Relaxed structures from a DFT study of the reaction CHC* → C2* + H* on Mo(110) precovered with 14.3 O per nm²

They can include metastable forms and reference structures, such as a clean host or a free molecule. Learned potentials proposed many of the starting structures, and made any amorphous part.

A slab (Mo64O16), relaxed in rev-vdW-DF2 with the first 32 atoms held:
80
Lattice="10.9074 0 0 -3.6358 10.2836 0 0 0 22.5" pbc="T T F"
Mo 0 0 6
Mo 2.727 0 6
Mo 5.454 0 6
Mo 8.181 0 6
Mo -0.909 2.571 6
Mo 1.818 2.571 6
Mo 4.545 2.571 6
Mo 7.272 2.571 6
Mo -1.818 5.142 6
Mo 0.909 5.142 6
Mo 3.636 5.142 6
Mo 6.363 5.142 6
Mo -2.727 7.713 6
Mo 0 7.713 6
Mo 2.727 7.713 6
Mo 5.454 7.713 6
Mo 0.909 1.285 8.226
Mo 3.636 1.285 8.226
Mo 6.363 1.285 8.226
Mo 9.089 1.285 8.226
Mo 0 3.856 8.226
Mo 2.727 3.856 8.226
Mo 5.454 3.856 8.226
Mo 8.181 3.856 8.226
Mo -0.909 6.427 8.226
Mo 1.818 6.427 8.226
Mo 4.545 6.427 8.226
Mo 7.272 6.427 8.226
Mo -1.818 8.998 8.226
Mo 0.909 8.998 8.226
Mo 3.636 8.998 8.226
Mo 6.363 8.998 8.226
Mo 7.412 2.539 10.437
Mo 4.506 2.631 10.375
Mo 0.967 5.145 10.44
Mo 6.429 5.122 10.449
Mo 3.685 5.157 10.44
Mo 5.452 7.686 10.448
Mo 4.572 10.24 10.446
Mo 2.71 0.003 10.545
Mo -0.842 2.532 10.475
Mo 1.863 2.54 10.469
Mo -1.748 5.124 10.46
Mo 0.002 7.71 10.477
Mo 2.713 7.732 10.49
Mo 8.177 7.687 10.457
Mo 7.261 10.273 10.523
Mo 5.447 0.028 10.562
O 5.885 1.898 11.681
Mo 0.374 3.834 12.641
Mo 3.066 3.814 12.629
Mo 5.847 3.811 12.635
Mo 8.563 3.797 12.655
Mo -0.801 6.309 12.72
Mo 1.934 6.331 12.723
Mo 4.671 6.277 12.69
Mo 7.395 6.302 12.711
Mo -1.926 8.814 12.711
Mo 6.223 8.811 12.682
Mo 0.774 8.827 12.802
Mo 3.481 8.929 12.764
Mo 8.605 1.139 12.861
Mo 3.204 1.124 12.956
Mo 0.443 1.223 12.957
Mo 5.898 0.899 13.416
O 7.257 2.384 13.729
O 9.957 2.615 13.712
O 1.723 2.651 13.746
O 4.408 2.653 13.693
O 1.787 0.141 13.947
O 9.934 0.141 13.9
O 5.993 5.32 13.895
O 0.557 5.403 13.911
O 3.279 5.388 13.892
O 8.729 5.371 13.913
O 7.556 7.932 13.905
O 4.803 7.952 13.877
O -0.625 7.898 13.951
O 2.149 7.924 13.954
O 4.459 0.018 14.282
